Relaxed structures from a DFT study of an O vacancy near the interface of amorphous SiO2 on amorphous InGaZnO4 (model 2)

They can include metastable forms and reference structures, such as a clean host or a free molecule. Learned potentials proposed many of the starting structures, and made any amorphous part.

A reaction's end (Ga20HIn20O149Si35Zn20, charge +1), relaxed in r2SCAN:
245
Lattice="11 0 0 0 11 0 0 0 26.7144" pbc="T T T"
O 6.915 1.384 0.12
In 8.364 5.635 0.104
O 3.534 9.04 0.143
In 10.972 9.058 0.074
Zn 8.957 1.164 0.268
O 7.204 3.855 0.546
Zn 10.594 3.535 0.708
O 6.719 6.811 0.728
Zn 5.836 0.013 0.799
O 6.785 9.379 0.919
Ga 2.566 10.503 1.092
O 9.71 10.583 1.078
Zn 2.662 7.54 1.222
O 9.76 7.874 1.333
Zn 2.393 2.582 1.665
O 3.949 6.203 1.684
O 4.259 0.021 1.782
O 1.455 9.183 1.817
O 9.39 2.387 1.877
O 1.037 4.048 1.99
O 1.702 0.863 2.146
O 9.22 5.29 2.056
Zn 10.672 0.787 2.332
Zn 10.726 6.591 2.332
In 8.48 9.204 2.306
In 7.446 3.017 2.646
In 5.728 6.599 2.565
O 1.505 6.843 2.948
O 3.496 3.264 3.057
In 2.822 5.219 3.175
O 7.476 7.561 3.435
Ga 4.612 10.252 3.448
O 6.76 5.03 3.632
Ga 1.675 8.606 3.619
In 0.011 3.68 3.74
O 3.583 8.739 3.693
O 6.413 10.145 3.746
Ga 8.537 5.815 3.759
O 9.006 10.607 3.76
Zn 5.011 2.409 3.865
O 0.203 1.68 4.143
Zn 2.045 0.949 4.207
O 4.429 6.207 4.423
O 10.049 6.68 4.434
O 4.016 0.672 4.48
O 9.152 4.033 4.488
H 8.97 1.919 4.55
O 1.098 10.079 4.624
Ga 7.531 0.056 4.936
Zn 10.358 0.111 5.035
O 1.56 4.633 5.059
Zn 6.804 8.435 5.08
Ga 5.758 5.115 5.302
O 8.694 1.541 5.4
Ga 3.711 7.688 5.434
O 1.784 7.791 5.547
O 4.663 3.554 5.616
O 5.011 9 5.954
Ga 2.809 3.602 6.066
In 0.24 6.326 6.113
O 6.597 6.718 6.144
O 2.361 1.789 6.219
O 8.043 9.616 6.162
O 6.315 0.859 6.326
O 7.079 4.25 6.422
In 4.315 0.058 6.49
In 9.069 3.346 6.539
Ga 1.121 9.481 6.462
O 10.976 10.996 6.879
O 3.963 6.69 7.027
Zn 6.077 2.765 7.192
O 9.557 5.361 7.208
Ga 7.733 5.847 7.33
O 2.69 9.926 7.288
Ga 0.911 1.491 7.397
O 10.826 8.367 7.414
O 10.916 3.035 7.481
Zn 5.529 7.76 7.517
Ga 9.015 8.912 7.572
Zn 7.528 0.41 7.788
O 2.825 4.112 7.833
O 8.046 2.269 8.144
O 1.076 6.121 8.172
Ga 2.968 5.947 8.34
O 8.179 7.457 8.333
O 4.501 0.622 8.552
Zn 3.365 2.528 8.833
Zn 0.096 4.505 8.774
O 8.362 10.11 8.876
O 5.417 3.071 8.981
O 1.712 1.418 9.056
O 7.185 5.279 9.06
O 5.427 8.785 9.052
Ga 0.655 7.836 9.214
In 3.545 9.741 9.182
O 2.571 7.777 9.548
Ga 8.613 2.699 9.85
O 4.157 5.756 9.791
Ga 8.725 6.18 9.794
Ga 5.655 4.654 9.906
O 0.485 9.584 10.037
O 9.982 1.501 10.139
Zn 9.814 10.567 10.138
O 9.476 4.38 10.172
O 10.327 7.07 10.213
In 6.98 8.885 10.391
In 5.249 1.353 10.458
Ga 0.722 1.979 10.482
O 3.673 2.665 10.81
O 1.038 3.826 10.755
O 7.348 2.125 11.099
Ga 3.699 7.092 11.113
O 3.494 10.63 11.057
O 7.896 7.086 11.189
O 6.076 10.626 11.316
Ga 2.728 3.944 11.629
O 8.696 9.711 11.579
O 5.907 4.728 11.733
In 1.573 10.113 11.735
O 5.328 7.872 11.839
Zn 10.565 4.653 11.921
O 0.921 1.107 12.072
O 2.991 5.699 12.223
In 9.665 7.924 12.265
O 2.735 8.281 12.274
In 7.577 0.366 12.507
Zn 6.936 3.381 12.66
O 10.81 6.291 12.825
In 6.697 6.384 12.782
In 4.393 9.652 12.767
Zn 1.488 7.048 13.171
O 0.321 9.053 13.287
O 2.576 3.421 13.388
O 6.154 1.858 13.485
O 8.093 4.725 13.51
O 10.35 3.465 13.598
O 9.002 0.744 13.835
O 8.175 7.55 13.836
O 2.446 10.498 13.789
In 0.955 2.091 13.877
O 5.65 10.489 14.166
In 3.461 5.056 14.264
O 5.275 6.207 14.395
Si 1.145 9.852 14.478
Si 9.182 4.096 14.571
Si 5.611 1.002 14.765
O 0.172 0.066 14.983
O 2.178 6.5 15.065
Si 9.528 10.99 15.134
O 4.144 1.506 15.239
O 8.954 9.504 15.297
O 8.307 3.024 15.416
Si 8.177 8.101 15.359
O 4.036 8.229 15.599
O 1.641 2.474 15.716
O 9.848 5.026 15.739
Si 5.303 7.219 15.701
O 1.447 8.911 15.745
O 6.609 8.126 15.794
O 6.603 1.163 16.047
Si 2.53 7.76 16.047
Si 3.158 2.395 16.146
O 3.881 3.963 16.148
O 9.192 0.786 16.489
Si 7.995 1.866 16.495
O 8.901 7.257 16.51
O 5.088 6.201 16.942
Si 9.395 5.836 17.078
Si 4.645 4.728 17.429
O 2.555 7.5 17.623
O 3.155 1.932 17.677
O 5.907 3.87 17.868
O 8.202 5.083 17.871
O 7.991 2.437 18
O 10.549 6.127 18.171
O 0.742 0.759 18.412
Si 7.397 3.841 18.515
O 3.618 4.821 18.642
Si 2.011 1.745 18.801
Si 2.566 7.9 19.195
O 1.391 3.16 19.274
O 9.858 9.748 19.258
O 2.979 9.436 19.455
Si 10.844 0.027 19.566
Si 10.849 6.519 19.724
O 1.115 7.514 19.764
O 2.886 1.054 19.98
O 3.631 7.023 20.015
O 7.382 3.881 20.123
Si 3.789 5.432 20.146
O 9.911 1.111 20.352
O 9.68 7.397 20.443
O 0.131 5.127 20.524
Si 2.545 10.576 20.534
Si 9.282 8.962 20.606
O 0.947 10.485 20.634
Si 1.26 3.965 20.674
O 5.261 5.232 20.702
O 2.662 4.705 21.037
O 7.689 9.018 20.962
Si 6.492 4.446 21.36
Si 9.377 0.567 21.794
O 0.986 2.841 21.806
O 9.807 9.955 21.84
O 7.755 0.509 21.9
O 3.167 10.435 21.991
O 5.855 3.238 22.225
Si 7.228 9.98 22.217
O 7.33 5.466 22.258
O 5.636 9.854 22.3
O 10.012 1.504 22.942
Si 4.392 10.586 23.008
Si 0.438 2.239 23.193
O 4.843 1.094 23.35
O 9.597 4.932 23.413
O 8.839 7.365 23.39
Si 8.252 5.848 23.529
Si 5.277 2.62 23.579
O 7.814 9.682 23.71
O 1.327 1.18 24.063
O 3.923 3.355 24.155
O 0.464 3.448 24.253
O 0.902 5.992 24.29
Si 8.866 8.641 24.388
O 3.925 9.906 24.391
Si 10.757 4.861 24.51
O 6.424 2.794 24.727
O 3.184 7.348 24.796
O 7.533 5.597 24.927
O 10.283 9.203 24.855
Si 2.024 6.372 25.39
Si 4.004 8.631 25.366
O 5.576 8.251 25.465
Si 1.159 1.269 25.687
Si 3.429 3.519 25.683
O 8.172 8.141 25.797
O 2.737 4.958 25.901
O 10.215 4.875 26.057
O 2.355 2.36 26.247
O 10.758 1.83 26.291
Si 6.319 2.863 26.342
O 1.498 10.806 26.294
Si 6.751 8.159 26.541
O 4.72 3.157 26.648
O 1.287 7.149 26.603

A reaction's end (Ga20HIn20O149Si35Zn20, charge +1), relaxed in HSE06:
245
Lattice="11 0 0 0 11 0 0 0 26.7144" pbc="T T T"
In 8.333 5.613 0.015
In 0 9.033 0.091
O 3.57 9.061 0.135
Zn 8.998 1.114 0.206
O 6.923 1.356 0.17
O 7.21 3.838 0.54
Zn 10.691 3.488 0.628
O 6.72 6.792 0.705
Zn 5.845 10.967 0.827
O 6.842 9.36 0.916
O 9.745 10.552 1.034
Ga 2.576 10.526 1.104
Zn 2.69 7.57 1.216
O 9.799 7.866 1.384
Zn 2.351 2.59 1.697
O 3.964 6.228 1.688
O 4.269 0.012 1.813
O 9.464 2.353 1.759
O 1.484 9.185 1.806
O 0.985 4.082 2.019
O 9.063 5.272 2.031
O 1.693 0.863 2.157
Zn 10.746 6.521 2.308
In 8.527 9.23 2.304
Zn 10.624 0.751 2.4
In 5.738 6.587 2.543
In 7.864 3.357 2.595
O 1.52 6.851 2.938
O 3.518 3.333 2.986
In 2.85 5.263 3.189
H 6.464 2.263 3.315
O 7.464 7.573 3.418
Ga 4.619 10.258 3.486
O 6.755 5.027 3.623
Ga 1.675 8.615 3.62
O 3.575 8.76 3.715
O 9.037 10.705 3.673
In 0.079 3.689 3.83
Ga 8.502 5.926 3.75
O 6.424 10.195 3.755
Zn 4.815 2.401 4.019
O 0.229 1.706 4.157
Zn 2.008 0.884 4.257
O 9.114 3.973 4.356
O 4.448 6.237 4.41
O 10.092 6.591 4.379
O 3.975 0.642 4.534
O 1.041 10.067 4.617
Ga 7.588 0.07 4.933
Zn 10.304 0.252 5.119
O 1.565 4.672 5.074
Zn 6.784 8.426 5.083
Ga 5.74 5.118 5.311
Ga 3.707 7.697 5.446
O 1.784 7.797 5.529
O 4.595 3.619 5.605
O 8.735 1.266 5.812
O 5.033 8.975 5.953
O 8.116 9.507 6.031
Ga 2.773 3.644 6.133
In 0.239 6.379 6.117
O 6.594 6.674 6.145
O 2.345 1.842 6.234
O 6.277 0.883 6.333
In 9.039 3.252 6.398
O 7.064 4.203 6.377
Ga 1.137 9.501 6.456
In 4.385 0.019 6.552
O 0.062 10.994 6.925
O 3.935 6.691 7.032
O 9.549 5.308 7.073
Zn 6.139 2.717 7.269
Ga 7.739 5.778 7.313
O 2.738 9.878 7.271
Ga 0.92 1.525 7.42
O 10.886 3.038 7.388
O 10.831 8.362 7.378
Zn 5.523 7.726 7.531
Ga 9.001 8.88 7.518
Zn 7.94 0.576 7.572
O 2.804 4.154 7.883
O 8.045 2.421 8.194
O 1.03 6.133 8.165
O 8.204 7.411 8.275
Ga 2.934 5.991 8.376
O 4.415 0.643 8.595
Zn 10.94 4.543 8.624
O 8.411 10.14 8.758
Zn 3.331 2.562 8.888
O 5.392 3.097 9
O 5.416 8.79 9.048
O 1.667 1.493 9.095
O 7.165 5.299 9.056
Ga 0.626 7.86 9.212
In 3.526 9.733 9.199
O 2.538 7.761 9.541
O 4.157 5.797 9.805
Ga 8.68 6.24 9.8
Ga 8.611 2.765 9.888
Ga 5.638 4.681 9.918
O 0.496 9.611 10.026
O 9.486 4.448 10.146
Zn 9.811 10.579 10.066
O 9.951 1.531 10.165
O 10.274 7.148 10.21
In 5.267 1.383 10.423
In 6.94 8.955 10.391
Ga 0.683 2.003 10.537
O 3.707 2.683 10.858
O 1.034 3.808 10.88
O 7.347 2.182 11.126
Ga 3.674 7.087 11.148
O 3.459 10.585 11.073
O 7.842 7.148 11.18
O 6.068 10.682 11.304
O 8.669 9.752 11.523
Ga 2.724 3.916 11.695
O 5.923 4.773 11.739
In 1.542 10.119 11.748
Zn 10.573 4.689 11.931
O 5.286 7.903 11.865
O 0.903 1.109 12.112
O 2.993 5.683 12.255
In 9.624 7.972 12.253
O 2.686 8.267 12.278
In 7.583 0.42 12.472
Zn 6.892 3.412 12.701
O 10.759 6.341 12.81
In 6.669 6.427 12.788
In 4.34 9.656 12.785
Zn 1.445 7.056 13.193
O 0.285 9.077 13.289
O 6.166 1.848 13.503
O 2.584 3.427 13.458
O 10.322 3.47 13.609
O 8.059 4.739 13.567
O 8.14 7.591 13.829
O 2.424 10.478 13.798
O 8.962 0.68 13.86
In 0.934 2.12 13.899
O 5.588 10.488 14.168
In 3.449 5.082 14.294
O 5.26 6.224 14.411
Si 1.117 9.855 14.485
Si 9.159 4.088 14.593
Si 5.596 0.992 14.766
O 0.151 0.065 15
O 2.157 6.51 15.075
O 4.144 1.532 15.241
Si 9.512 10.959 15.159
O 8.303 2.999 15.434
Si 8.153 8.092 15.369
O 8.977 9.464 15.354
O 4.014 8.233 15.617
O 1.63 2.45 15.738
Si 5.285 7.232 15.716
O 1.421 8.908 15.746
O 9.851 4.994 15.764
O 6.588 8.14 15.805
O 6.588 1.133 16.049
Si 3.151 2.402 16.149
Si 2.509 7.768 16.055
O 3.856 3.978 16.166
O 9.171 0.759 16.506
Si 7.975 1.836 16.499
O 8.839 7.198 16.501
O 5.07 6.211 16.951
Si 9.391 5.813 17.089
Si 4.645 4.732 17.432
O 2.535 7.499 17.627
O 3.166 1.933 17.678
O 5.923 3.881 17.825
O 8.241 5.04 17.916
O 7.96 2.4 18.006
O 10.549 6.159 18.16
O 0.757 0.765 18.427
Si 7.389 3.812 18.51
O 3.654 4.811 18.672
Si 2.029 1.747 18.804
Si 2.572 7.897 19.194
O 1.415 3.161 19.278
O 9.882 9.757 19.266
O 2.982 9.434 19.442
Si 10.865 0.033 19.578
Si 10.855 6.525 19.716
O 1.133 7.5 19.778
O 2.908 1.05 19.975
O 3.652 7.03 20.004
O 7.332 3.84 20.114
Si 3.797 5.443 20.164
O 9.93 1.11 20.366
O 9.698 7.408 20.441
O 0.123 5.122 20.498
Si 2.567 10.573 20.523
Si 9.306 8.97 20.606
O 0.971 10.492 20.643
Si 1.262 3.977 20.665
O 5.247 5.235 20.767
O 2.647 4.737 21.04
O 7.717 9.028 20.969
Si 6.495 4.437 21.364
Si 9.408 0.564 21.807
O 0.993 2.86 21.802
O 9.833 9.954 21.844
O 7.791 0.507 21.932
O 3.212 10.419 21.967
O 7.388 5.463 22.197
Si 7.269 9.976 22.234
O 5.898 3.245 22.27
O 5.679 9.85 22.32
O 10.052 1.496 22.952
Si 4.421 10.579 22.997
Si 0.47 2.248 23.188
O 4.857 1.089 23.338
O 9.634 4.939 23.398
O 8.865 7.354 23.378
Si 8.281 5.838 23.482
Si 5.305 2.602 23.601
O 7.857 9.666 23.725
O 1.384 1.198 24.039
O 3.959 3.344 24.175
O 0.487 3.455 24.249
O 0.937 5.989 24.296
Si 8.897 8.612 24.392
O 3.942 9.898 24.372
Si 10.785 4.867 24.499
O 6.441 2.735 24.763
O 3.222 7.346 24.805
O 7.527 5.563 24.855
O 10.308 9.156 24.88
Si 2.063 6.37 25.391
Si 4.031 8.64 25.363
O 5.607 8.278 25.465
Si 1.205 1.263 25.66
Si 3.457 3.515 25.695
O 8.197 8.079 25.79
O 2.776 4.96 25.902
O 10.218 4.878 26.041
O 10.786 1.808 26.217
O 2.363 2.377 26.25
O 1.549 10.815 26.28
Si 6.324 2.811 26.374
Si 6.777 8.149 26.537
O 1.321 7.143 26.599
O 4.734 3.138 26.665

A reaction's end (Ga20HIn20O149Si35Zn20, charge +1), relaxed in HSE06:
245
Lattice="11 0 0 0 11 0 0 0 26.7144" pbc="T T T"
In 8.303 5.499 0.039
O 6.924 1.29 0.073
In 0.04 9.049 0.068
O 3.588 9.033 0.103
Zn 8.954 1.111 0.239
O 7.226 3.751 0.547
O 6.745 6.756 0.694
Zn 10.547 3.535 0.764
Zn 5.869 10.931 0.791
O 6.834 9.307 0.906
Ga 2.652 10.499 1.068
O 9.758 10.563 1.097
Zn 2.704 7.552 1.215
O 9.888 7.888 1.368
Zn 2.434 2.661 1.659
O 3.984 6.223 1.698
O 1.518 9.208 1.793
O 4.326 10.956 1.806
O 9.368 2.266 1.856
O 0.994 4.047 2.029
O 9.212 5.265 1.971
O 1.85 0.895 2.11
Zn 10.905 0.858 2.119
In 8.519 9.112 2.241
Zn 10.792 6.484 2.259
In 5.768 6.56 2.539
In 7.538 2.945 2.806
O 1.547 6.862 2.919
O 3.56 3.349 3.012
H 8.882 0.471 3.074
In 2.869 5.271 3.22
O 7.517 7.544 3.387
Ga 4.631 10.259 3.505
O 6.765 5.034 3.632
Ga 1.67 8.626 3.607
Ga 8.553 5.762 3.682
O 3.562 8.78 3.739
O 8.936 10.704 3.665
In 0.058 3.688 3.831
O 6.426 10.164 3.812
Zn 4.979 2.425 3.924
O 0.254 1.675 4.041
Zn 2.052 0.904 4.239
O 9.092 3.906 4.354
O 4.452 6.253 4.425
O 10.116 6.49 4.357
O 4.012 0.672 4.525
O 1.001 10.076 4.596
Ga 7.433 0.073 5.095
Zn 10.325 0.333 5.1
O 1.582 4.649 5.067
Zn 6.803 8.382 5.057
Ga 5.751 5.127 5.306
Ga 3.704 7.72 5.453
O 1.768 7.806 5.518
O 4.634 3.601 5.611
O 8.715 1.25 5.803
O 5.033 9 5.963
O 8.147 9.486 5.989
Ga 2.81 3.624 6.107
In 0.244 6.369 6.104
O 2.349 1.822 6.229
O 6.58 6.689 6.161
O 6.26 0.863 6.436
In 9.023 3.268 6.397
O 7.068 4.223 6.391
Ga 1.111 9.505 6.438
In 4.323 0.049 6.555
O 0.048 0.013 6.907
O 3.919 6.722 7.042
O 9.544 5.32 7.092
Zn 6.106 2.754 7.263
Ga 7.733 5.796 7.323
O 2.705 9.88 7.27
Ga 0.92 1.532 7.423
O 10.883 3.042 7.36
O 10.823 8.369 7.378
Zn 5.514 7.757 7.53
Ga 8.996 8.887 7.511
Zn 7.994 0.627 7.645
O 2.816 4.148 7.86
O 8.049 2.462 8.201
O 1.029 6.133 8.16
O 8.194 7.427 8.284
Ga 2.93 5.982 8.367
O 4.368 0.654 8.602
Zn 10.916 4.553 8.602
O 8.425 10.148 8.752
Zn 3.318 2.573 8.896
O 5.392 3.096 9.014
O 1.649 1.508 9.099
O 7.158 5.311 9.068
O 5.402 8.8 9.063
Ga 0.623 7.864 9.208
In 3.506 9.734 9.199
O 2.53 7.766 9.55
O 4.142 5.791 9.807
Ga 8.678 6.252 9.803
Ga 8.605 2.787 9.905
Ga 5.632 4.685 9.926
O 0.499 9.618 10.027
Zn 9.811 10.577 10.078
O 9.938 1.537 10.166
O 9.487 4.461 10.15
O 10.272 7.158 10.211
In 5.241 1.375 10.428
In 6.916 8.945 10.417
Ga 0.669 2.012 10.544
O 3.695 2.689 10.864
O 1.028 3.812 10.892
O 7.341 2.191 11.132
Ga 3.666 7.092 11.146
O 3.46 10.591 11.077
O 7.841 7.149 11.191
O 6.064 10.69 11.313
O 8.66 9.754 11.524
Ga 2.718 3.925 11.702
O 5.908 4.778 11.748
In 1.541 10.125 11.752
Zn 10.572 4.701 11.932
O 5.285 7.906 11.867
O 0.894 1.112 12.116
O 2.987 5.692 12.261
In 9.621 7.978 12.259
O 2.687 8.275 12.284
In 7.586 0.433 12.469
Zn 6.877 3.415 12.707
In 6.669 6.426 12.797
O 10.758 6.35 12.815
In 4.335 9.66 12.793
Zn 1.445 7.062 13.196
O 0.284 9.083 13.293
O 6.162 1.846 13.508
O 2.583 3.433 13.465
O 10.317 3.474 13.606
O 8.054 4.742 13.562
O 8.137 7.596 13.836
O 2.422 10.486 13.802
O 8.967 0.692 13.855
In 0.931 2.127 13.902
O 5.58 10.486 14.18
In 3.45 5.087 14.297
O 5.261 6.227 14.42
Si 1.116 9.86 14.489
Si 9.155 4.092 14.588
Si 5.593 0.992 14.773
O 0.15 0.069 15.005
O 2.158 6.516 15.076
O 4.141 1.536 15.244
Si 9.51 10.97 15.157
O 8.294 3.006 15.428
Si 8.157 8.099 15.375
O 8.964 9.48 15.351
O 4.018 8.236 15.625
O 1.625 2.451 15.742
Si 5.286 7.232 15.728
O 1.424 8.914 15.75
O 9.848 4.998 15.756
O 6.595 8.131 15.825
O 6.586 1.138 16.054
Si 2.511 7.772 16.058
Si 3.147 2.405 16.152
O 3.85 3.981 16.171
O 9.171 0.772 16.504
Si 7.972 1.846 16.499
O 8.871 7.217 16.5
O 5.063 6.21 16.96
Si 9.395 5.818 17.083
Si 4.638 4.731 17.439
O 2.533 7.496 17.628
O 3.165 1.937 17.682
O 5.916 3.881 17.831
O 8.223 5.06 17.893
O 7.966 2.416 18.003
O 10.553 6.133 18.163
O 0.764 0.757 18.421
Si 7.389 3.827 18.503
O 3.647 4.805 18.68
Si 2.032 1.74 18.808
Si 2.57 7.888 19.197
O 1.414 3.147 19.297
O 9.89 9.743 19.25
O 2.98 9.424 19.445
Si 10.867 0.022 19.567
Si 10.857 6.507 19.716
O 1.131 7.487 19.779
O 2.913 1.039 19.975
O 3.647 7.023 20.01
O 7.349 3.869 20.106
Si 3.796 5.436 20.172
O 9.926 1.099 20.349
O 9.696 7.393 20.431
O 0.126 5.111 20.509
Si 2.565 10.565 20.524
Si 9.306 8.956 20.587
O 0.969 10.488 20.64
Si 1.264 3.965 20.682
O 5.249 5.238 20.768
O 7.716 9.01 20.943
O 2.651 4.726 21.051
Si 6.505 4.445 21.36
Si 9.397 0.55 21.786
O 0.993 2.854 21.825
O 9.827 9.942 21.825
O 7.781 0.489 21.903
O 3.204 10.411 21.97
O 5.909 3.231 22.238
O 7.387 5.466 22.21
Si 7.267 9.957 22.208
O 5.676 9.832 22.288
O 10.031 1.481 22.936
Si 4.43 10.566 22.98
Si 0.447 2.224 23.196
O 4.87 1.075 23.318
O 9.624 4.917 23.416
O 8.891 7.344 23.385
Si 8.284 5.837 23.496
Si 5.316 2.592 23.57
O 7.855 9.649 23.698
O 1.336 1.168 24.066
O 3.966 3.333 24.14
O 0.448 3.406 24.281
O 0.935 5.942 24.306
Si 8.907 8.616 24.384
O 3.971 9.88 24.36
Si 10.772 4.833 24.523
O 6.452 2.739 24.727
O 3.216 7.331 24.766
O 7.519 5.58 24.866
O 10.31 9.188 24.872
Si 4.044 8.607 25.331
Si 2.073 6.349 25.377
O 5.613 8.219 25.442
Si 1.199 1.275 25.688
Si 3.476 3.502 25.662
O 8.213 8.1 25.785
O 2.812 4.952 25.885
O 10.206 4.845 26.055
O 2.379 2.376 26.227
Si 6.338 2.778 26.342
O 1.557 10.814 26.29
O 10.81 1.797 26.354
Si 6.788 8.1 26.509
O 4.745 3.101 26.633
O 1.345 7.134 26.586
